Relaxed structures from a DFT study of these cases:
- the reaction Ca* + F* + HCl(g) → CaCl* + HF(g) at a top Ca atom (originally bonded to 7 F) on CaF2(111)
- the reaction CaCl* + F* → Ca vacancy + CaFCl(g) at a top Ca atom (originally bonded to 7 F) on CaF2(111)
- the reaction Ca* + 2 F* → Ca vacancy + CaF2(g) at a top Ca atom (originally bonded to 7 F) on CaF2(111)
- the reaction Ca* + 2 F* + HCl(g) → Ca vacancy + CaFCl(g) + HF(g) at a top Ca atom (originally bonded to 7 F) on CaF2(111)
- the etch reaction CaF2(s) + HCl(g) → CaFCl(g) + HF(g) of bulk CaF2 (Fm-3m)
- the reaction Ca* + F* + SiCl4(g) → CaCl* + SiFCl3(g) at a top Ca atom (originally bonded to 7 F) on CaF2(111)
- the reaction Ca* + 2 F* + SiCl4(g) → Ca vacancy + CaFCl(g) + SiFCl3(g) at a top Ca atom (originally bonded to 7 F) on CaF2(111)
- a top Ca atom (originally bonded to 7 F) carrying 1 Cl (the surface has 1 F fewer) on CaF2(111)

They can include metastable forms and reference structures, such as a clean host or a free molecule. Learned potentials proposed many of the starting structures, and made any amorphous part.

A slab (36 Ca, 1 Cl and 71 F atoms), relaxed in r2SCAN+rVV10 with the first 24 atoms held:
108
Lattice="13.2681 0 0 6.634 11.4905 0 0 0 27.5" pbc="T T F"
F -0.001 0 6.001
F 6.634 0 6
F 3.317 1.915 6
F 9.951 1.915 6.001
F 6.633 3.83 6
F 13.267 3.83 6.002
F 3.317 5.744 6
F 9.951 5.745 6
F 6.634 7.66 6.001
F 13.268 7.66 6.001
F 9.951 9.575 6.001
F 16.585 9.576 6.001
Ca 2.211 -0.001 6.802
Ca 8.845 0 6.802
Ca 5.528 1.914 6.802
Ca 12.162 1.915 6.802
Ca 2.211 3.83 6.802
Ca 8.845 3.83 6.802
Ca 5.528 5.745 6.802
Ca 12.162 5.745 6.802
Ca 8.845 7.66 6.802
Ca 15.479 7.66 6.802
Ca 5.528 9.575 6.802
Ca 12.162 9.575 6.802
F 11.055 0 7.589
F 1.102 1.911 7.587
F 7.74 1.919 7.591
F 4.423 3.832 7.587
F 11.06 3.832 7.589
F 7.738 5.745 7.588
F 14.38 5.74 7.591
F 11.061 7.666 7.598
F 17.688 7.658 7.588
F 7.735 9.577 7.592
F 14.365 9.573 7.597
F 11.064 11.485 7.598
F 5.527 1.912 9.134
F 12.163 1.914 9.13
F 2.221 3.815 9.133
F 8.854 3.844 9.137
F 5.53 5.746 9.129
F 12.163 5.749 9.132
F 8.849 7.664 9.132
F 15.476 7.663 9.133
F 18.779 9.574 9.135
F 8.85 11.489 9.134
F 15.474 11.488 9.132
F 12.162 9.575 9.153
Ca 11.047 0 9.92
Ca 1.107 1.907 9.921
Ca 7.745 1.926 9.915
Ca 4.427 3.827 9.921
Ca 11.062 3.837 9.921
Ca 14.38 5.735 9.915
Ca 7.742 5.754 9.921
Ca 11.062 7.669 9.94
Ca 17.683 7.66 9.921
Ca 7.73 9.577 9.915
Ca 14.361 9.576 9.939
Ca 11.062 11.483 9.941
F 6.646 0.023 10.722
F 13.26 0.001 10.703
F 3.33 1.892 10.73
F 9.955 1.92 10.701
F 6.636 3.836 10.701
F 13.272 3.823 10.7
F 3.322 5.742 10.704
F 9.964 5.772 10.73
F 13.281 7.638 10.721
F 6.629 7.66 10.702
F 9.926 9.577 10.723
F 16.556 9.575 10.73
F 11.049 0 12.244
F 1.109 1.91 12.244
F 7.76 1.954 12.247
F 4.428 3.825 12.244
F 11.061 3.836 12.243
F 14.393 5.706 12.246
F 7.739 5.752 12.245
F 17.688 7.659 12.243
F 7.695 9.578 12.248
F 11.096 7.726 12.294
F 14.298 9.577 12.294
F 11.093 11.429 12.295
Ca 13.239 0.004 13.037
Ca 9.966 1.937 13.038
Ca 13.276 3.808 13.038
Ca 6.644 3.855 13.038
Ca 3.333 5.724 13.041
Ca 6.608 7.658 13.037
Ca 6.683 0.086 13.06
Ca 3.325 1.9 13.054
Ca 9.958 5.762 13.054
Ca 13.317 7.575 13.06
Ca 9.853 9.577 13.061
Ca 16.566 9.573 13.053
F 2.174 0.008 13.821
F 8.87 0.033 13.819
F 12.163 1.914 13.833
F 5.54 1.953 13.822
F 2.225 3.811 13.84
F 8.858 3.853 13.838
F 5.527 5.747 13.838
F 12.174 5.711 13.821
F 15.504 7.632 13.814
F 8.809 7.654 13.816
F 18.771 9.575 13.841
Cl 12.163 9.578 14.669

A molecule (1 Ca, 1 Cl and 1 F atoms), relaxed in r2SCAN+rVV10:
3
pbc="F F F"
Ca 0.167 -0.408 0.096
F -1.361 -1.392 -0.644
Cl 1.194 1.799 0.549
